Relaxed structures from a DFT study of these cases:
- Al on Nb's site in NbSi2 (P6222)
- Al on Si's site in NbSi2 (P6222)

They can include metastable forms and reference structures, such as a clean host or a free molecule. Learned potentials proposed many of the starting structures, and made any amorphous part.

A periodic cell (AlNb80Si162), relaxed in r2SCAN:
243
Lattice="14.3803 0 0 -7.1902 12.4537 0 0 0 19.755" pbc="T T T"
Si 10.663 0.621 1.097
Si 1.153 0.655 1.082
Si 5.932 0.662 1.099
Al -1.198 2.076 1.097
Nb 3.599 2.081 1.102
Nb 8.385 2.071 1.102
Si 1.321 3.53 1.097
Si 6.051 3.489 1.099
Si 10.83 3.496 1.082
Si -1.253 4.823 1.113
Si 3.552 4.818 1.097
Si 8.336 4.804 1.096
Nb -3.586 6.21 1.097
Nb 1.204 6.228 1.093
Nb 5.995 6.229 1.097
Si -1.139 7.637 1.099
Si 3.65 7.647 1.096
Si 8.449 7.646 1.097
Si -3.656 8.959 1.097
Si 1.143 8.958 1.096
Si 5.932 8.968 1.099
Nb -6.001 10.395 1.097
Nb -1.202 10.376 1.097
Nb 3.589 10.377 1.093
Si -3.542 11.8 1.096
Si 1.242 11.787 1.097
Si 6.046 11.782 1.113
Nb 2.385 0.01 3.289
Nb 11.981 0.024 3.291
Si 4.793 1.32 3.296
Si 9.58 1.316 3.302
Si -0.011 1.364 3.321
Si 2.403 2.836 3.302
Si 7.19 2.831 3.296
Si 11.995 2.787 3.321
Nb 0.003 4.127 3.291
Nb 9.599 4.141 3.289
Nb 4.798 4.154 3.293
Si -2.384 5.476 3.301
Si 2.399 5.469 3.29
Si 7.196 5.465 3.293
Si 0 6.98 3.293
Si 4.796 6.987 3.294
Si 9.588 6.979 3.295
Nb -2.398 8.302 3.291
Nb 2.397 8.302 3.292
Nb 7.191 8.303 3.291
Si -4.794 9.626 3.295
Si -0.003 9.618 3.294
Si 4.793 9.625 3.293
Si -2.403 11.14 3.293
Si 2.394 11.136 3.29
Si 7.177 11.129 3.301
Nb -0.005 12.451 3.293
Si 3.649 0.66 5.487
Si 8.439 0.655 5.491
Si 13.236 0.659 5.499
Nb 1.206 2.077 5.499
Nb 5.992 2.076 5.491
Nb 10.778 2.075 5.499
Si -1.252 3.493 5.499
Si 3.545 3.496 5.491
Si 8.334 3.491 5.487
Si 1.254 4.807 5.485
Si 6.052 4.811 5.489
Si 10.844 4.802 5.49
Nb -1.199 6.227 5.494
Nb 3.594 6.228 5.486
Nb 8.393 6.223 5.487
Si -3.651 7.646 5.487
Si 1.142 7.643 5.488
Si 5.935 7.645 5.487
Si -1.142 8.96 5.487
Si 3.652 8.962 5.488
Si 8.445 8.959 5.487
Nb -3.6 10.382 5.487
Nb 1.2 10.376 5.486
Nb 5.992 10.378 5.494
Si -6.051 11.803 5.49
Si -1.258 11.794 5.489
Si 3.539 11.798 5.485
Si 1.14 0.659 7.689
Si 5.933 0.658 7.684
Si 10.725 0.656 7.686
Nb -1.198 2.076 7.69
Nb 3.596 2.076 7.684
Nb 8.388 2.075 7.684
Si 1.259 3.495 7.686
Si 6.051 3.493 7.684
Si 10.844 3.492 7.689
Si -1.254 4.809 7.687
Si 3.538 4.811 7.683
Si 8.331 4.809 7.683
Nb -3.593 6.228 7.679
Nb 1.197 6.226 7.681
Nb 5.991 6.227 7.683
Si -1.141 7.647 7.684
Si 3.652 7.643 7.682
Si 8.445 7.642 7.683
Si -3.652 8.963 7.683
Si 1.141 8.962 7.682
Si 5.934 8.958 7.684
Nb -1.198 10.377 7.683
Nb 3.596 10.379 7.681
Nb 8.387 10.377 7.679
Si -3.538 11.796 7.683
Si 1.256 11.794 7.683
Si 6.047 11.796 7.687
Nb 2.397 0 9.879
Nb 7.19 0 9.878
Nb 11.983 0 9.878
Si 0.001 1.317 9.88
Si 4.794 1.317 9.879
Si 9.586 1.317 9.878
Si 2.398 2.834 9.878
Si 7.19 2.834 9.879
Si 11.982 2.834 9.88
Nb 0 4.151 9.878
Nb 4.794 4.152 9.878
Nb 9.586 4.152 9.879
Si -2.397 5.47 9.877
Si 2.397 5.47 9.877
Si 7.19 5.469 9.877
Si 0 6.985 9.877
Si 4.793 6.986 9.877
Si 9.587 6.985 9.877
Nb -2.397 8.303 9.878
Nb 2.397 8.302 9.877
Nb 7.191 8.302 9.878
Si -4.794 9.62 9.877
Si 0 9.619 9.877
Si 4.793 9.62 9.877
Si -2.397 11.136 9.877
Si 2.396 11.135 9.877
Si 7.19 11.135 9.877
Si 3.653 0.659 12.073
Si 8.445 0.659 12.073
Si 13.239 0.658 12.07
Nb 1.199 2.076 12.072
Nb 5.992 2.076 12.073
Nb 10.785 2.075 12.072
Si -1.256 3.494 12.07
Si 3.539 3.492 12.073
Si 8.331 3.493 12.073
Si 1.256 4.811 12.072
Si 6.049 4.809 12.073
Si 10.842 4.811 12.073
Nb -1.198 6.228 12.071
Nb 3.596 6.227 12.072
Nb 8.388 6.227 12.072
Si -3.652 7.643 12.073
Si 1.141 7.644 12.071
Si 5.935 7.644 12.073
Si -1.141 8.961 12.073
Si 3.653 8.961 12.071
Si 8.446 8.962 12.073
Nb -3.595 10.378 12.072
Nb 1.198 10.378 12.072
Nb 5.992 10.377 12.071
Si -6.048 11.794 12.073
Si -1.256 11.796 12.073
Si 3.537 11.794 12.072
Si 1.141 0.661 14.263
Si 5.935 0.659 14.268
Si 10.724 0.657 14.264
Nb -1.198 2.076 14.26
Nb 3.594 2.075 14.269
Nb 8.39 2.076 14.269
Si 1.26 3.494 14.264
Si 6.049 3.493 14.268
Si 10.842 3.49 14.263
Si -1.256 4.809 14.261
Si 3.539 4.81 14.267
Si 8.328 4.811 14.266
Nb 1.199 6.227 14.266
Nb 5.992 6.226 14.267
Nb 10.783 6.226 14.271
Si -1.14 7.643 14.267
Si 3.654 7.645 14.266
Si 8.444 7.644 14.267
Si -3.65 8.961 14.267
Si 1.14 8.96 14.266
Si 5.934 8.962 14.267
Nb -5.99 10.379 14.271
Nb -1.199 10.379 14.267
Nb 3.595 10.378 14.266
Si -3.535 11.794 14.266
Si 1.255 11.795 14.267
Si 6.05 11.796 14.261
Nb 2.397 0 16.456
Nb 7.19 0.002 16.464
Si 0.002 1.32 16.451
Si 4.793 1.318 16.462
Si 9.59 1.318 16.465
Si 2.393 2.834 16.465
Si 7.19 2.833 16.462
Si 11.982 2.831 16.451
Nb 4.794 4.149 16.464
Nb 0.004 4.157 16.451
Nb 9.587 4.151 16.456
Si -2.391 5.463 16.46
Si 2.404 5.473 16.459
Si 7.192 5.469 16.463
Si 0 6.982 16.462
Si 4.795 6.987 16.461
Si 9.584 6.985 16.463
Nb -2.396 8.297 16.463
Nb 2.397 8.302 16.459
Nb 7.19 8.308 16.463
Si -4.791 9.62 16.463
Si -0.002 9.618 16.461
Si 4.794 9.623 16.462
Si -2.398 11.136 16.463
Si 2.39 11.132 16.459
Si 7.184 11.142 16.46
Nb 4.789 12.448 16.451
Si 13.204 0.692 18.629
Si -1.221 3.459 18.629
Si 1.261 4.815 18.648
Si 10.83 4.803 18.649
Si -6.036 11.802 18.649
Si 3.533 11.79 18.648
Si 3.648 0.661 18.657
Si 8.444 0.656 18.66
Nb 1.179 2.09 18.659
Nb 5.992 2.076 18.658
Nb 10.805 2.061 18.659
Si 3.539 3.495 18.66
Si 8.335 3.49 18.657
Si 6.052 4.811 18.656
Nb -1.195 6.211 18.661
Nb 3.6 6.23 18.657
Nb 8.39 6.228 18.659
Si -3.648 7.64 18.655
Si 1.143 7.642 18.654
Si 5.934 7.651 18.657
Si -1.141 8.954 18.657
Si 3.65 8.963 18.654
Si 8.441 8.965 18.655
Nb -3.596 10.377 18.659
Nb 1.193 10.375 18.657
Nb 5.989 10.394 18.661
Si -1.259 11.793 18.656

A periodic cell (AlNb81Si161), relaxed in r2SCAN:
243
Lattice="14.3803 0 0 -7.1902 12.4537 0 0 0 19.755" pbc="T T T"
Nb 3.618 2.065 1.04
Si 1.161 0.68 1.107
Si 5.934 0.656 1.099
Si 10.729 0.658 1.096
Nb 8.39 2.075 1.096
Nb 13.181 2.074 1.098
Si 1.253 3.494 1.094
Si 6.049 3.493 1.093
Si 10.843 3.492 1.098
Si -1.258 4.81 1.088
Si 3.529 4.792 1.113
Si 8.331 4.81 1.097
Nb 1.198 6.234 1.092
Nb 5.991 6.227 1.096
Nb 10.782 6.227 1.096
Si -1.142 7.644 1.096
Si 3.653 7.644 1.097
Si 8.446 7.644 1.097
Si -3.65 8.96 1.095
Si 1.142 8.962 1.096
Si 5.934 8.962 1.098
Nb -5.992 10.38 1.097
Nb -1.194 10.376 1.096
Nb 3.597 10.38 1.097
Si -3.533 11.794 1.09
Si 1.256 11.795 1.098
Si 6.053 11.799 1.097
Nb 7.189 0.004 3.292
Nb 11.985 0.004 3.293
Si 0.033 1.338 3.301
Si 4.761 1.338 3.284
Si 9.587 1.319 3.292
Al 2.397 2.805 3.292
Si 7.19 2.832 3.291
Si 11.983 2.832 3.294
Nb -0.029 4.171 3.286
Nb 4.823 4.171 3.299
Nb 9.587 4.151 3.292
Si -2.399 5.47 3.291
Si 2.397 5.474 3.292
Si 7.192 5.47 3.294
Si 0 6.985 3.292
Si 4.793 6.985 3.293
Si 9.587 6.983 3.292
Nb -2.397 8.304 3.293
Nb 2.397 8.3 3.292
Nb 7.19 8.304 3.292
Si -4.793 9.619 3.292
Si 0.001 9.621 3.293
Si 4.793 9.621 3.292
Si -2.392 11.138 3.291
Si 2.397 11.14 3.292
Si 7.185 11.138 3.294
Nb -4.793 12.403 3.292
Si 3.632 0.68 5.478
Si 8.445 0.658 5.489
Si 13.24 0.656 5.486
Nb 1.175 2.065 5.545
Nb 5.993 2.074 5.487
Nb 10.784 2.075 5.489
Si -1.255 3.493 5.492
Si 3.541 3.494 5.491
Si 8.331 3.492 5.487
Si 1.265 4.792 5.472
Si 6.052 4.81 5.497
Si 10.843 4.81 5.488
Nb -1.198 6.227 5.489
Nb 3.596 6.234 5.493
Nb 8.392 6.227 5.489
Si -3.653 7.644 5.488
Si 1.14 7.644 5.488
Si 5.935 7.644 5.489
Si -1.141 8.962 5.487
Si 3.652 8.962 5.489
Si 8.444 8.96 5.49
Nb -3.595 10.38 5.488
Nb 1.197 10.38 5.488
Nb 5.988 10.376 5.489
Si -6.054 11.794 5.495
Si -1.26 11.799 5.488
Si 3.537 11.795 5.487
Si 1.138 0.649 7.699
Si 5.932 0.657 7.683
Si 10.727 0.658 7.684
Nb -1.198 2.073 7.686
Nb 3.594 2.075 7.691
Nb 8.389 2.076 7.684
Si 1.259 3.502 7.693
Si 6.05 3.491 7.685
Si 10.843 3.493 7.683
Si -1.254 4.811 7.684
Si 3.537 4.808 7.681
Si 8.332 4.809 7.683
Nb -3.595 6.226 7.683
Nb 1.199 6.228 7.681
Nb 5.992 6.227 7.685
Si -1.141 7.644 7.683
Si 3.652 7.645 7.685
Si 8.446 7.643 7.684
Si -3.652 8.962 7.683
Si 1.141 8.961 7.682
Si 5.934 8.961 7.684
Nb -1.199 10.378 7.683
Nb 3.595 10.379 7.684
Nb 8.387 10.374 7.686
Si -3.538 11.799 7.68
Si 1.255 11.795 7.683
Si 6.046 11.793 7.684
Nb 7.19 0 9.878
Nb 11.982 -0.001 9.88
Si -0.001 1.317 9.881
Si 4.794 1.317 9.88
Si 9.587 1.317 9.878
Si 2.396 2.835 9.881
Si 7.19 2.834 9.878
Si 11.983 2.834 9.879
Nb -0.001 4.152 9.881
Nb 4.794 4.152 9.879
Nb 9.587 4.151 9.879
Si -2.397 5.469 9.878
Si 2.397 5.471 9.877
Si 7.191 5.468 9.879
Si 0 6.985 9.876
Si 4.793 6.985 9.879
Si 9.587 6.985 9.878
Nb -2.396 8.302 9.878
Nb 2.396 8.304 9.878
Nb 7.19 8.302 9.879
Si -4.793 9.619 9.879
Si 0 9.62 9.877
Si 4.793 9.62 9.879
Si -2.398 11.136 9.877
Si 2.396 11.137 9.878
Si 7.189 11.135 9.879
Nb -4.793 12.452 9.882
Si 3.653 0.659 12.074
Si 8.446 0.659 12.072
Si 13.239 0.658 12.074
Nb 1.198 2.076 12.074
Nb 5.992 2.076 12.073
Nb 10.785 2.076 12.073
Si -1.257 3.493 12.074
Si 3.538 3.494 12.073
Si 8.331 3.493 12.073
Si 1.257 4.811 12.073
Si 6.05 4.81 12.073
Si 10.843 4.81 12.073
Nb -1.198 6.227 12.073
Nb 3.595 6.228 12.073
Nb 8.389 6.227 12.073
Si -3.652 7.644 12.073
Si 1.141 7.644 12.072
Si 5.934 7.644 12.073
Si -1.141 8.961 12.072
Si 3.652 8.961 12.073
Si 8.446 8.961 12.073
Nb -3.595 10.378 12.073
Nb 1.198 10.378 12.073
Nb 5.991 10.378 12.074
Si -6.05 11.794 12.074
Si -1.256 11.794 12.072
Si 3.537 11.795 12.073
Si 1.14 0.659 14.266
Si 5.935 0.658 14.266
Si 10.728 0.659 14.268
Nb -1.199 2.076 14.267
Nb 3.595 2.076 14.266
Nb 8.389 2.076 14.267
Si 1.255 3.494 14.267
Si 6.05 3.493 14.266
Si 10.843 3.493 14.267
Si -1.256 4.81 14.267
Si 3.537 4.811 14.267
Si 8.331 4.81 14.267
Nb -3.595 6.227 14.267
Nb 1.198 6.228 14.267
Nb 5.991 6.227 14.267
Si -1.141 7.644 14.267
Si 3.653 7.644 14.268
Si 8.446 7.644 14.267
Si -3.653 8.961 14.267
Si 1.141 8.961 14.267
Si 5.934 8.961 14.268
Nb -5.992 10.378 14.267
Nb -1.198 10.378 14.266
Nb 3.595 10.378 14.267
Si -3.536 11.794 14.266
Si 1.257 11.795 14.267
Si 6.049 11.794 14.268
Nb 7.191 -0.001 16.46
Nb 11.984 0 16.462
Si -0.001 1.317 16.46
Si 4.795 1.317 16.459
Si 9.587 1.317 16.462
Si 2.397 2.835 16.459
Si 7.191 2.834 16.461
Si 11.984 2.834 16.462
Nb 0 4.152 16.461
Nb 4.795 4.152 16.459
Nb 9.587 4.151 16.461
Si -2.398 5.468 16.461
Si 2.396 5.471 16.463
Si 7.19 5.469 16.462
Si 0.001 6.985 16.461
Si 4.793 6.985 16.464
Si 9.587 6.985 16.462
Nb -2.397 8.302 16.461
Nb 2.397 8.304 16.462
Nb 7.19 8.302 16.462
Si -4.794 9.619 16.461
Si 0 9.62 16.461
Si 4.794 9.62 16.462
Si -2.395 11.135 16.461
Si 2.397 11.137 16.462
Si 7.191 11.136 16.463
Nb -4.794 12.452 16.457
Si 3.656 0.649 18.641
Nb 1.199 2.075 18.649
Si 3.534 3.502 18.647
Si 8.447 0.658 18.656
Si 13.242 0.657 18.657
Nb 5.991 2.073 18.654
Nb 10.785 2.076 18.656
Si -1.257 3.491 18.655
Si 8.33 3.493 18.657
Si 1.256 4.808 18.659
Si 6.048 4.811 18.656
Si 10.842 4.809 18.657
Nb -1.198 6.227 18.655
Nb 3.595 6.228 18.659
Nb 8.388 6.226 18.657
Si -3.652 7.643 18.656
Si 1.142 7.645 18.655
Si 5.935 7.644 18.657
Si -1.141 8.961 18.656
Si 3.653 8.961 18.658
Si 8.446 8.962 18.657
Nb -3.594 10.374 18.654
Nb 1.198 10.379 18.656
Nb 5.993 10.378 18.657
Si -6.049 11.799 18.66
Si -1.253 11.793 18.656
Si 3.538 11.795 18.657
